Relaxed structures from a DFT study of Ti on Ga's site at the intrinsic stacking fault on (111) in GaN (F-43m)

They can include metastable forms and reference structures, such as a clean host or a free molecule. Learned potentials proposed many of the starting structures, and made any amorphous part.

A guest at one site (Ga95N96Ti, charge +1), relaxed in r2SCAN:
192
Lattice="9.543 -5.5097 0 0 11.0193 0 0 0 20.7713" pbc="T T T"
Ga 4.772 -2.755 0.001
Ga 7.953 -2.755 0.001
Ga 0 0 0.001
Ga 3.181 0 0.001
Ga 6.362 0 0.001
Ga 1.591 2.755 0.001
Ga 4.772 2.755 0.001
Ga 7.953 2.755 0.001
Ga 0 5.509 0.001
Ga 3.181 5.509 0.001
Ga 6.362 5.51 0.001
Ga 1.591 8.264 0.001
N 4.772 -2.755 1.952
N 7.953 -2.755 1.952
N 0.001 0 1.953
N 3.181 0 1.953
N 6.362 0 1.952
N 1.591 2.754 1.953
N 4.772 2.755 1.952
N 7.953 2.755 1.952
N 0 5.509 1.952
N 3.181 5.509 1.952
N 6.363 5.51 1.952
N 1.591 8.264 1.952
Ga 6.362 -3.673 2.594
Ga 1.591 -0.919 2.594
Ga 4.772 -0.918 2.594
Ga 7.953 -0.918 2.594
Ga 0 1.837 2.594
Ga 3.182 1.837 2.594
Ga 6.363 1.836 2.594
Ga 1.591 4.591 2.594
Ga 4.772 4.591 2.594
Ga 7.953 4.591 2.594
Ga 0 7.346 2.594
Ga 3.181 7.346 2.594
N 6.362 -3.673 4.549
N 4.772 -0.918 4.549
N 7.953 -0.918 4.549
N 6.363 1.837 4.549
N 1.591 4.591 4.55
N 4.772 4.591 4.549
N 7.953 4.591 4.55
N 0 7.346 4.549
N 3.182 7.346 4.549
N 1.591 -0.918 4.551
N 0 1.836 4.551
N 3.181 1.836 4.551
Ga 7.951 -4.591 5.186
Ga 6.363 -1.837 5.188
Ga 1.591 0.918 5.184
Ga 4.774 0.918 5.186
Ga 7.953 0.918 5.188
Ga -0.001 3.675 5.186
Ga 3.183 3.675 5.186
Ga 6.362 3.673 5.188
Ga 1.591 6.428 5.188
Ga 4.772 6.428 5.188
Ga 0 9.181 5.186
Ga 3.182 9.181 5.186
N 7.951 -4.591 7.147
N 3.182 -1.838 7.147
N 6.363 -1.837 7.144
N 4.774 0.919 7.147
N 7.953 0.918 7.144
N -0.001 3.674 7.147
N 3.183 3.674 7.147
N 6.362 3.673 7.144
N 1.591 6.428 7.144
N 4.772 6.428 7.144
N 0 9.181 7.147
N 1.591 0.918 7.155
Ga 4.775 -2.757 7.785
Ga 7.95 -2.753 7.786
Ga 3.191 -0.006 7.761
Ga 6.366 -0.002 7.785
Ga 1.591 2.766 7.761
Ga 4.775 2.756 7.786
Ga 7.95 2.753 7.785
Ga 0 5.513 7.785
Ga 3.182 5.513 7.785
Ga 6.359 5.508 7.785
Ga 9.534 5.504 7.761
Ga 1.591 8.261 7.786
N 4.772 -2.755 9.738
N 7.951 -2.754 9.739
N 0.008 0.004 9.747
N 3.174 0.004 9.747
N 6.363 -0.001 9.738
N 1.591 2.746 9.747
N 4.773 2.756 9.739
N 7.952 2.755 9.738
N 0.001 5.51 9.738
N 3.181 5.51 9.738
N 6.362 5.509 9.738
N 1.591 8.263 9.739
Ga 6.358 -1.834 10.391
Ga 9.519 -1.818 10.396
Ti 1.591 0.918 10.364
Ga 4.8 0.93 10.396
Ga 7.953 0.918 10.389
Ga 9.54 3.643 10.396
Ga 3.206 3.691 10.396
Ga 6.366 3.675 10.391
Ga 1.591 6.423 10.391
Ga 4.772 6.428 10.389
Ga 7.925 6.44 10.396
Ga 3.185 9.152 10.396
N 7.951 -4.591 12.334
N 6.362 -1.836 12.335
N 9.541 -1.836 12.334
N 1.59 0.918 12.288
N 4.773 0.919 12.334
N 7.953 0.918 12.333
N 3.183 3.674 12.334
N 6.362 3.673 12.335
N 1.591 6.427 12.335
N 4.772 6.428 12.333
N 0 9.181 12.334
N 3.181 9.181 12.334
Ga 4.776 -2.758 12.99
Ga 7.949 -2.753 12.991
Ga 3.204 -0.013 12.991
Ga 6.367 -0.002 12.99
Ga 1.591 2.781 12.991
Ga 4.776 2.757 12.991
Ga 7.948 2.751 12.989
Ga -0.001 5.515 12.989
Ga 3.182 5.515 12.989
Ga 6.357 5.507 12.989
Ga 9.52 5.496 12.991
Ga 1.591 8.26 12.991
N 4.771 -2.755 14.931
N 7.952 -2.755 14.931
N 0.003 0.002 14.924
N 3.178 0.002 14.924
N 6.361 0.001 14.931
N 1.591 2.751 14.924
N 4.772 2.755 14.931
N 7.953 2.755 14.931
N 0 5.509 14.931
N 3.181 5.509 14.931
N 6.363 5.51 14.931
N 1.591 8.264 14.931
Ga 6.361 -3.673 15.586
Ga 9.541 -3.672 15.584
Ga 4.773 -0.919 15.585
Ga 7.952 -0.918 15.586
Ga 3.183 1.838 15.584
Ga 6.363 1.837 15.586
Ga 1.591 4.593 15.585
Ga 4.772 4.592 15.586
Ga 7.951 4.59 15.585
Ga 0 7.345 15.586
Ga 3.181 7.345 15.586
Ga 1.591 10.098 15.584
N 6.362 -3.673 17.529
N 1.591 -0.918 17.526
N 4.77 -0.917 17.527
N 7.952 -0.918 17.529
N 0.001 1.836 17.526
N 3.181 1.836 17.526
N 6.362 1.837 17.529
N 1.591 4.589 17.527
N 4.772 4.591 17.529
N 7.954 4.592 17.527
N 0 7.346 17.529
N 3.181 7.346 17.529
Ga 7.953 -4.591 18.179
Ga 3.181 -1.837 18.179
Ga 6.361 -1.836 18.179
Ga 1.591 0.918 18.179
Ga 4.772 0.919 18.179
Ga 7.953 0.918 18.18
Ga 0 3.673 18.179
Ga 3.182 3.673 18.179
Ga 6.363 3.673 18.179
Ga 1.591 6.427 18.179
Ga 4.772 6.428 18.18
Ga 0.001 9.182 18.179
N 7.953 -4.591 20.126
N 3.181 -1.837 20.126
N 6.362 -1.836 20.126
N 1.591 0.918 20.125
N 4.771 0.918 20.126
N 7.953 0.918 20.127
N 0 3.673 20.126
N 3.181 3.673 20.126
N 6.363 3.673 20.126
N 1.591 6.427 20.126
N 4.772 6.428 20.127
N 0.001 9.183 20.126

A guest at one site (Ga95N96Ti, charge +1), relaxed in r2SCAN:
192
Lattice="9.543 -5.5097 0 0 11.0193 0 0 0 20.7713" pbc="T T T"
N 4.772 -2.755 1.952
N 7.952 -2.755 1.951
N 0 0 1.952
N 3.182 0 1.951
N 6.362 0 1.951
N 1.591 2.755 1.951
N 4.772 2.755 1.952
N 7.953 2.754 1.951
N 0 5.51 1.952
N 3.181 5.51 1.951
N 6.362 5.51 1.951
N 1.591 8.264 1.951
Ga 6.362 -3.673 2.588
Ga 1.593 -0.919 2.584
Ga 4.773 -0.918 2.59
Ga 7.953 -0.917 2.59
Ga 0 1.839 2.584
Ga 3.182 1.837 2.588
Ga 6.362 1.836 2.59
Ga 1.591 4.592 2.59
Ga 4.771 4.591 2.59
Ga 7.951 4.59 2.584
Ga 0 7.345 2.588
Ga 3.182 7.345 2.59
N 6.363 -3.674 4.549
N 1.592 -0.919 4.547
N 4.773 -0.919 4.547
N 7.953 -0.917 4.547
N 0.001 1.838 4.547
N 3.181 1.836 4.549
N 6.361 1.836 4.547
N 1.591 4.592 4.547
N 4.771 4.591 4.547
N 7.952 4.59 4.547
N 0.001 7.347 4.549
N 3.183 7.346 4.547
Ga 7.951 -4.59 5.161
Ga 3.187 -1.84 5.186
Ga 6.364 -1.834 5.186
Ga 1.593 0.92 5.161
Ga 4.774 0.916 5.186
Ga 7.95 0.918 5.186
Ga 0.001 3.679 5.186
Ga 3.18 3.675 5.186
Ga 6.357 3.67 5.186
Ga 1.594 6.428 5.186
Ga 4.771 6.426 5.186
Ga 0.001 9.18 5.161
N 3.184 -1.838 7.142
N 6.364 -1.838 7.141
N 4.77 0.918 7.141
N 7.953 0.92 7.141
N 0.001 3.676 7.142
N 3.18 3.672 7.141
N 6.36 3.672 7.142
N 1.591 6.429 7.141
N 4.774 6.427 7.141
N 7.969 -4.601 7.152
N 1.575 0.909 7.152
N 0 9.201 7.152
Ga 4.777 -2.758 7.796
Ga 7.951 -2.727 7.801
Ti 0.001 0 7.797
Ga 3.207 -0.013 7.801
Ga 6.363 0 7.795
Ga 7.929 2.739 7.801
Ga 1.593 2.783 7.801
Ga 4.767 2.752 7.796
Ga 0.001 5.515 7.796
Ga 3.182 5.51 7.795
Ga 6.337 5.497 7.801
Ga 1.615 8.249 7.801
N 4.772 -2.755 9.739
N 7.953 -2.754 9.74
N 0.001 0 9.715
N 3.183 -0.001 9.74
N 6.363 0 9.738
N 1.591 2.756 9.74
N 4.772 2.755 9.739
N 7.952 2.754 9.74
N 0.001 5.51 9.739
N 3.182 5.51 9.738
N 6.361 5.509 9.74
N 1.592 8.264 9.74
Ga 7.928 -4.577 10.405
Ga 3.185 -1.839 10.398
Ga 6.358 -1.833 10.396
Ga 1.616 0.933 10.404
Ga 4.777 0.92 10.396
Ga 7.952 0.912 10.396
Ga 0.001 3.677 10.398
Ga 3.186 3.677 10.396
Ga 6.359 3.671 10.398
Ga 1.592 6.422 10.396
Ga 4.767 6.43 10.396
Ga 0.001 9.153 10.404
N 7.954 -4.592 12.334
N 3.181 -1.837 12.337
N 6.363 -1.837 12.336
N 1.589 0.917 12.334
N 4.772 0.918 12.336
N 7.953 0.918 12.336
N 0 3.673 12.337
N 3.181 3.673 12.336
N 6.362 3.673 12.337
N 1.591 6.428 12.336
N 4.772 6.428 12.336
N 0 9.184 12.334
Ga 4.773 -2.756 12.989
Ga 7.953 -2.752 12.99
Ga 0 0 12.99
Ga 3.184 -0.002 12.99
Ga 6.362 0 12.989
Ga 1.591 2.758 12.99
Ga 4.771 2.754 12.989
Ga 7.95 2.753 12.99
Ga 0 5.511 12.989
Ga 3.181 5.509 12.989
Ga 6.36 5.508 12.99
Ga 1.594 8.263 12.99
N 4.772 -2.755 14.932
N 7.953 -2.756 14.932
N 0 0 14.93
N 3.181 0 14.932
N 6.362 0 14.932
N 1.591 2.754 14.932
N 4.772 2.755 14.932
N 7.953 2.755 14.932
N 0 5.509 14.932
N 3.181 5.509 14.932
N 6.363 5.51 14.932
N 1.59 8.265 14.932
Ga 6.362 -3.673 15.583
Ga 1.591 -0.919 15.583
Ga 4.772 -0.918 15.583
Ga 7.953 -0.918 15.583
Ga 0 1.836 15.583
Ga 3.182 1.837 15.583
Ga 6.362 1.836 15.583
Ga 1.591 4.591 15.583
Ga 4.772 4.591 15.583
Ga 7.953 4.591 15.583
Ga 0 7.345 15.583
Ga 3.181 7.346 15.583
N 6.362 -3.673 17.529
N 1.591 -0.918 17.529
N 4.772 -0.918 17.529
N 7.953 -0.919 17.529
N 0 1.836 17.529
N 3.181 1.836 17.529
N 6.363 1.836 17.529
N 1.591 4.591 17.529
N 4.772 4.591 17.529
N 7.953 4.591 17.529
N 0 7.346 17.529
N 3.181 7.346 17.529
Ga 7.953 -4.591 18.176
Ga 3.181 -1.837 18.176
Ga 6.362 -1.837 18.176
Ga 1.591 0.918 18.176
Ga 4.772 0.918 18.176
Ga 7.953 0.918 18.176
Ga 0 3.673 18.176
Ga 3.182 3.673 18.176
Ga 6.362 3.673 18.176
Ga 1.591 6.428 18.176
Ga 4.772 6.428 18.176
Ga 0 9.182 18.176
N 7.953 -4.591 20.126
N 3.181 -1.837 20.126
N 6.362 -1.837 20.126
N 1.591 0.918 20.126
N 4.772 0.918 20.126
N 7.953 0.918 20.126
N 0 3.673 20.126
N 3.182 3.673 20.126
N 6.362 3.673 20.126
N 1.591 6.428 20.126
N 4.772 6.428 20.126
N 0 9.182 20.126
Ga 4.772 -2.755 20.768
Ga 7.952 -2.755 20.768
Ga 0 0 20.767
Ga 3.182 0 20.768
Ga 6.362 0 20.768
Ga 1.591 2.755 20.768
Ga 4.772 2.755 20.768
Ga 7.953 2.754 20.768
Ga 0 5.509 20.768
Ga 3.181 5.51 20.768
Ga 6.362 5.51 20.768
Ga 1.591 8.264 20.768

A guest at one site (Ga95N96Ti, charge +1), relaxed in r2SCAN:
192
Lattice="9.543 -5.5097 0 0 11.0193 0 0 0 20.7713" pbc="T T T"
Ga 4.771 -2.755 0.005
Ga 7.953 -2.755 0.005
Ga 0.001 0 0.004
Ga 3.182 0 0.005
Ga 6.363 0 0.006
Ga 1.592 2.754 0.005
Ga 4.773 2.755 0.005
Ga 7.954 2.754 0.005
Ga 0.001 5.509 0.005
Ga 3.182 5.509 0.006
Ga 6.363 5.51 0.005
Ga 1.591 8.264 0.005
N 4.772 -2.755 1.952
N 7.953 -2.755 1.952
N 0.001 0 1.952
N 3.181 0 1.952
N 6.363 0 1.953
N 1.591 2.754 1.952
N 4.773 2.755 1.952
N 7.953 2.755 1.952
N 0.001 5.509 1.952
N 3.182 5.509 1.953
N 6.363 5.51 1.952
N 1.591 8.265 1.952
Ga 6.362 -3.673 2.599
Ga 1.591 -0.918 2.599
Ga 4.772 -0.918 2.599
Ga 7.953 -0.919 2.599
Ga 0.001 1.836 2.599
Ga 3.182 1.836 2.599
Ga 6.363 1.836 2.599
Ga 1.591 4.591 2.599
Ga 4.772 4.591 2.599
Ga 7.953 4.591 2.599
Ga 0.001 7.346 2.599
Ga 3.181 7.346 2.599
N 4.772 -0.918 4.55
N 7.953 -0.919 4.55
N 6.363 1.836 4.55
N 1.591 4.591 4.55
N 4.772 4.591 4.55
N 3.182 7.346 4.55
N 6.363 -3.673 4.55
N 1.591 -0.918 4.551
N 0.001 1.836 4.551
N 3.181 1.836 4.55
N 7.953 4.591 4.551
N 0.001 7.346 4.55
Ga 7.953 -4.591 5.192
Ga 3.182 -1.837 5.191
Ga 6.363 -1.837 5.192
Ga 1.591 0.918 5.192
Ga 4.772 0.918 5.192
Ga 7.953 0.918 5.192
Ga 0.001 3.673 5.191
Ga 3.182 3.673 5.192
Ga 6.362 3.673 5.191
Ga 1.591 6.427 5.192
Ga 4.772 6.428 5.192
Ga 0.001 9.182 5.192
N 7.953 -4.591 7.15
N 3.182 -1.837 7.147
N 6.363 -1.837 7.146
N 1.591 0.918 7.15
N 4.772 0.918 7.146
N 7.953 0.918 7.146
N 0.001 3.674 7.147
N 3.182 3.673 7.146
N 6.362 3.673 7.147
N 1.591 6.428 7.146
N 4.772 6.428 7.146
N 0.001 9.182 7.15
Ga 4.773 -2.756 7.787
Ga 7.953 -2.752 7.785
Ga 0.001 0 7.782
Ga 3.184 -0.001 7.785
Ga 6.363 0 7.787
Ga 1.591 2.757 7.785
Ga 4.771 2.754 7.787
Ga 7.951 2.753 7.785
Ga 0.001 5.51 7.787
Ga 3.182 5.509 7.787
Ga 6.36 5.508 7.785
Ga 1.593 8.263 7.785
N 4.772 -2.755 9.741
N 7.953 -2.753 9.744
N 3.183 -0.001 9.744
N 6.363 0 9.741
N 1.591 2.757 9.744
N 4.772 2.755 9.741
N 7.952 2.753 9.744
N 0.001 5.509 9.741
N 3.182 5.509 9.741
N 6.361 5.509 9.744
N 1.593 8.263 9.744
N 0.001 0 9.751
Ga 7.943 -4.586 10.353
Ga 3.185 -1.839 10.381
Ga 6.36 -1.835 10.38
Ga 1.601 0.924 10.353
Ga 4.775 0.92 10.38
Ga 7.953 0.914 10.38
Ga 0.001 3.676 10.381
Ga 3.185 3.675 10.38
Ga 6.36 3.671 10.381
Ga 1.591 6.424 10.38
Ga 4.769 6.429 10.38
Ga 0.001 9.171 10.353
N 7.961 -4.596 12.339
N 3.183 -1.837 12.334
N 6.362 -1.837 12.333
N 1.583 0.913 12.339
N 4.772 0.919 12.333
N 7.954 0.918 12.333
N 0.001 3.674 12.334
N 3.182 3.672 12.333
N 6.361 3.672 12.334
N 1.59 6.427 12.333
N 4.772 6.428 12.333
N 0.001 9.192 12.339
Ga 4.776 -2.757 12.984
Ga 7.949 -2.725 12.989
Ti 0.001 0 12.952
Ga 3.209 -0.012 12.989
Ga 6.363 0 12.983
Ga 7.929 2.736 12.989
Ga 1.595 2.784 12.989
Ga 4.769 2.752 12.984
Ga 0.001 5.513 12.984
Ga 3.182 5.509 12.983
Ga 6.335 5.498 12.989
Ga 1.615 8.246 12.989
N 4.771 -2.755 14.929
N 7.951 -2.755 14.929
N 0.001 0 14.884
N 3.183 0.001 14.929
N 6.363 0 14.928
N 1.593 2.755 14.929
N 4.773 2.755 14.929
N 7.954 2.753 14.929
N 0.001 5.509 14.929
N 3.182 5.509 14.928
N 6.361 5.511 14.929
N 1.591 8.262 14.929
Ga 6.358 -3.671 15.587
Ga 1.612 -0.931 15.588
Ga 4.777 -0.92 15.587
Ga 7.952 -0.913 15.587
Ga 3.186 1.839 15.587
Ga 6.359 1.833 15.587
Ga 0.001 1.86 15.588
Ga 1.592 4.596 15.587
Ga 4.767 4.589 15.587
Ga 7.932 4.579 15.588
Ga 0.001 7.341 15.587
Ga 3.186 7.342 15.587
N 6.362 -3.673 17.528
N 1.588 -0.917 17.521
N 4.772 -0.918 17.528
N 7.953 -0.919 17.528
N 0.001 1.833 17.521
N 3.182 1.837 17.528
N 6.364 1.836 17.528
N 1.591 4.59 17.528
N 4.773 4.592 17.528
N 7.956 4.593 17.521
N 0.001 7.345 17.528
N 3.181 7.346 17.528
Ga 7.951 -4.59 18.181
Ga 3.183 -1.838 18.182
Ga 6.362 -1.836 18.183
Ga 1.593 0.919 18.181
Ga 4.773 0.918 18.183
Ga 7.953 0.917 18.183
Ga 0.001 3.674 18.182
Ga 3.182 3.673 18.183
Ga 6.361 3.672 18.182
Ga 1.591 6.427 18.183
Ga 4.772 6.428 18.183
Ga 0.001 9.18 18.181
N 7.954 -4.592 20.123
N 3.18 -1.836 20.124
N 6.362 -1.837 20.126
N 1.591 0.918 20.123
N 4.772 0.918 20.126
N 7.953 0.918 20.126
N 0.001 3.671 20.124
N 3.182 3.673 20.126
N 6.364 3.674 20.124
N 1.591 6.427 20.126
N 4.772 6.428 20.126
N 0.001 9.183 20.123

A guest at one site (Ga95N96Ti, charge +1), relaxed in r2SCAN:
192
Lattice="9.543 -5.5097 0 0 11.0193 0 0 0 20.7713" pbc="T T T"
N 3.183 0 1.95
N 1.591 2.757 1.95
N 9.542 5.509 1.95
N 4.773 -2.755 1.95
N 7.953 -2.755 1.952
N 6.363 0 1.95
N 4.771 2.755 1.952
N 7.952 2.755 1.95
N 0 5.511 1.95
N 3.181 5.511 1.95
N 6.361 5.509 1.95
N 1.591 8.266 1.952
Ga 9.541 -3.671 2.563
Ga 4.777 -0.921 2.589
Ga 7.954 -0.915 2.59
Ga 3.184 1.839 2.563
Ga 6.364 1.835 2.59
Ga 9.541 1.837 2.59
Ga 1.591 4.598 2.589
Ga 4.771 4.594 2.59
Ga 7.947 4.589 2.589
Ga 3.184 7.347 2.59
Ga 6.361 7.345 2.59
Ga 1.591 10.099 2.563
N 6.364 -3.673 4.545
N 4.774 -0.919 4.545
N 7.954 -0.919 4.545
N 6.36 1.837 4.545
N 1.591 4.595 4.545
N 4.77 4.59 4.545
N 7.95 4.591 4.545
N 0.001 7.349 4.545
N 3.181 7.349 4.545
N 1.591 -0.898 4.554
N 0.017 1.827 4.554
N 3.164 1.827 4.554
Ga 3.205 -1.851 5.204
Ga 6.367 -1.839 5.198
Ga 9.542 -1.808 5.204
Ti 1.591 0.919 5.195
Ga 4.797 0.906 5.204
Ga 7.953 0.919 5.197
Ga 3.183 3.702 5.204
Ga 6.357 3.671 5.198
Ga 9.519 3.658 5.204
Ga 1.591 6.434 5.198
Ga 4.772 6.429 5.197
Ga 7.928 6.416 5.204
N 7.952 -4.59 7.144
N 3.181 -1.837 7.144
N 6.362 -1.836 7.143
N 1.591 0.919 7.121
N 4.773 0.92 7.144
N 7.953 0.919 7.142
N -0.001 3.674 7.144
N 3.182 3.674 7.144
N 6.362 3.674 7.143
N 1.591 6.429 7.143
N 4.772 6.429 7.142
N 0 9.182 7.144
Ga 4.776 -2.758 7.802
Ga 7.949 -2.752 7.802
Ga 3.205 -0.013 7.81
Ga 6.368 -0.002 7.802
Ga 1.591 2.783 7.81
Ga 4.775 2.757 7.802
Ga 7.948 2.752 7.802
Ga -0.001 5.516 7.802
Ga 3.182 5.516 7.802
Ga 6.357 5.508 7.802
Ga 9.52 5.497 7.81
Ga 1.591 8.261 7.803
N 4.771 -2.754 9.742
N 7.953 -2.754 9.741
N 0.002 0.001 9.74
N 3.18 0.002 9.74
N 6.362 0.001 9.742
N 1.591 2.754 9.74
N 4.772 2.755 9.741
N 7.953 2.756 9.742
N 0 5.51 9.742
N 3.181 5.51 9.742
N 6.362 5.51 9.742
N 1.591 8.265 9.741
Ga 7.95 -4.589 10.396
Ga 6.362 -1.836 10.396
Ga 9.54 -1.835 10.396
Ga 1.591 0.919 10.397
Ga 4.774 0.921 10.396
Ga 7.953 0.919 10.396
Ga 3.184 3.675 10.396
Ga 6.363 3.674 10.396
Ga 1.591 6.428 10.396
Ga 4.772 6.429 10.396
Ga 0 9.18 10.396
Ga 3.181 9.18 10.396
N 7.953 -4.591 12.337
N 3.181 -1.835 12.337
N 6.362 -1.836 12.338
N 1.591 0.919 12.336
N 4.771 0.919 12.337
N 7.953 0.919 12.338
N 0.001 3.673 12.337
N 3.181 3.673 12.337
N 6.362 3.674 12.338
N 1.591 6.429 12.338
N 4.772 6.429 12.338
N 0 9.184 12.337
Ga 4.772 -2.754 12.986
Ga 7.953 -2.754 12.986
Ga 0 0.001 12.986
Ga 3.181 0.001 12.986
Ga 6.362 0 12.986
Ga 1.591 2.756 12.986
Ga 4.772 2.755 12.986
Ga 7.952 2.755 12.986
Ga 0 5.51 12.986
Ga 3.181 5.51 12.986
Ga 6.362 5.51 12.986
Ga 1.591 8.265 12.986
N 4.771 -2.754 14.932
N 7.953 -2.754 14.932
N 0 0.001 14.933
N 3.181 0.001 14.933
N 6.362 0.001 14.932
N 1.591 2.755 14.933
N 4.772 2.755 14.932
N 7.953 2.756 14.932
N 0 5.51 14.932
N 3.181 5.51 14.932
N 6.362 5.51 14.932
N 1.591 8.265 14.932
Ga 6.362 -3.672 15.579
Ga 1.591 -0.918 15.579
Ga 4.772 -0.918 15.579
Ga 7.952 -0.918 15.579
Ga 0 1.837 15.579
Ga 3.181 1.837 15.579
Ga 6.362 1.837 15.579
Ga 1.591 4.592 15.579
Ga 4.772 4.592 15.579
Ga 7.953 4.592 15.579
Ga 0 7.347 15.579
Ga 3.181 7.347 15.579
N 6.362 -3.672 17.529
N 1.591 -0.918 17.53
N 4.772 -0.918 17.53
N 7.952 -0.918 17.529
N 0 1.837 17.53
N 3.181 1.837 17.53
N 6.362 1.837 17.529
N 1.591 4.592 17.53
N 4.772 4.592 17.529
N 7.953 4.592 17.53
N 0 7.347 17.529
N 3.181 7.347 17.529
Ga 7.952 -4.591 18.171
Ga 3.181 -1.837 18.171
Ga 6.362 -1.836 18.171
Ga 1.591 0.919 18.17
Ga 4.772 0.919 18.171
Ga 7.953 0.919 18.171
Ga 0 3.674 18.171
Ga 3.182 3.674 18.171
Ga 6.362 3.674 18.171
Ga 1.591 6.428 18.171
Ga 4.772 6.428 18.171
Ga 0 9.183 18.171
N 7.952 -4.591 20.126
N 3.181 -1.837 20.126
N 6.362 -1.836 20.126
N 1.591 0.919 20.126
N 4.772 0.919 20.126
N 7.953 0.919 20.125
N 0 3.674 20.126
N 3.182 3.674 20.126
N 6.362 3.674 20.126
N 1.591 6.428 20.126
N 4.772 6.428 20.125
N 0 9.183 20.126
Ga 4.772 -2.755 20.765
Ga 7.952 -2.754 20.762
Ga 3.183 -0.001 20.758
Ga 6.363 0.001 20.765
Ga 1.591 2.758 20.758
Ga 4.773 2.756 20.762
Ga 7.952 2.754 20.765
Ga 0 5.511 20.765
Ga 3.182 5.511 20.765
Ga 6.361 5.51 20.765
Ga 9.541 5.509 20.758
Ga 1.591 8.264 20.762
